Relaxed point defects in Hg2CdTe2Se (Cmc21)

Each is one defect in a periodic cell, named by the atoms that it adds and removes. Nearby atoms may have rearranged, and its site needn't be the most stable one. Unless it was free, the lattice is the bulk crystal's, which may come from another functional.

One interstitial Ga atom (Cd8GaHg16Se8Te16, charge +3), loosely relaxed in r2SCAN+rVV10:
49
Lattice="0 -7.8 7.412 0 -7.8 -7.412 13.5337 0 0" pbc="T T T"
Ga 4.496 -7.892 -6.377
Cd 6.795 -8.952 -3.859
Cd 13.532 -5.048 -3.845
Hg 4.596 -5.302 -3.677
Hg 2.136 -9.128 -3.559
Hg 11.341 -9.113 -3.587
Hg 9.008 -5.265 -3.623
Se 13.52 -10.457 -2.85
Te 8.972 -10.367 -2.867
Te 4.56 -10.347 -2.821
Se 6.788 -6.526 -2.84
Te 11.359 -6.458 -2.773
Te 2.206 -6.449 -2.815
Cd 7.027 -14.326 -0.262
Hg 4.465 -3.096 -0.299
Cd 13.323 -2.882 -0.298
Hg 1.814 -14.144 -0.206
Cd 13.498 -10.565 -0.229
Cd 6.76 -6.645 -0.209
Hg 11.259 -14.22 -0.098
Hg 9.054 -10.337 -0.076
Hg 4.608 -9.784 -0.104
Hg 9.461 -2.735 -0.127
Hg 2.165 -6.544 -0.008
Hg 11.313 -6.421 0.043
Te 4.496 -13.146 0.823
Se 6.557 -1.227 0.849
Se 13.395 -12.924 0.936
Te 2.148 -9.199 0.914
Se 6.879 -9.061 0.903
Te 11.365 -9.093 0.852
Se 0.03 -5.184 0.857
Te 8.925 -5.224 0.894
Te 2.261 -1.319 0.909
Te 9.033 -12.941 0.965
Te 4.532 -5.424 1.046
Te 11.472 -1.222 0.975
Cd 6.796 -8.909 3.54
Cd 13.532 -5.043 3.479
Hg 11.285 -9.13 3.643
Hg 2.145 -9.171 3.746
Hg 9.053 -5.217 3.705
Hg 4.628 -5.243 3.916
Te 4.561 -10.379 4.437
Se 13.488 -10.405 4.547
Te 2.209 -6.486 4.5
Te 8.962 -10.366 4.577
Se 6.847 -6.504 4.558
Te 11.372 -6.486 4.55

One interstitial Ga atom (Cd8GaHg16Se8Te16, charge +1), relaxed in r2SCAN+rVV10:
49
Lattice="0 -7.8 7.412 0 -7.8 -7.412 13.5337 0 0" pbc="T T T"
Ga 4.464 -7.831 -5.109
Cd 0.011 -5.085 -3.899
Cd 6.946 -9.013 -3.815
Hg 11.327 -9.091 -3.719
Hg 8.975 -5.243 -3.711
Hg 2.044 -9.243 -3.639
Hg 4.593 -5.066 -3.624
Te 4.571 -10.347 -2.863
Te 2.235 -6.49 -2.859
Se 6.762 -6.526 -2.868
Te 9.06 -10.455 -2.789
Se 13.444 -10.491 -2.804
Te 11.337 -6.455 -2.808
Cd 6.795 -14.435 -0.19
Cd 13.521 -10.557 -0.158
Cd 6.774 -6.646 -0.223
Cd 13.447 -2.784 -0.239
Hg 2.17 -14.225 -0.022
Hg 11.341 -14.243 -0.022
Hg 8.972 -10.361 0.042
Hg 4.556 -10.235 -0.049
Hg 2.201 -6.458 -0.014
Hg 11.337 -6.454 0.021
Hg 4.579 -2.618 0.02
Hg 9.007 -2.577 -0.036
Te 4.57 -12.961 0.867
Te 8.98 -13.037 0.882
Se 13.525 -12.978 0.877
Te 2.177 -9.122 0.888
Se 6.777 -9.06 0.856
Te 11.336 -9.123 0.885
Te 4.573 -5.264 0.896
Se 0.014 -5.174 0.85
Te 8.957 -5.234 0.861
Te 2.15 -1.354 0.864
Se 6.793 -1.278 0.896
Te 11.335 -1.308 0.882
Cd 6.794 -8.929 3.493
Cd 13.523 -5.088 3.488
Hg 11.335 -9.156 3.698
Hg 2.133 -9.117 3.71
Hg 4.586 -5.251 3.726
Hg 8.97 -5.311 3.675
Se 13.523 -10.457 4.551
Te 8.96 -10.372 4.563
Te 4.551 -10.245 4.621
Te 2.205 -6.451 4.576
Se 6.769 -6.528 4.584
Te 11.342 -6.497 4.578
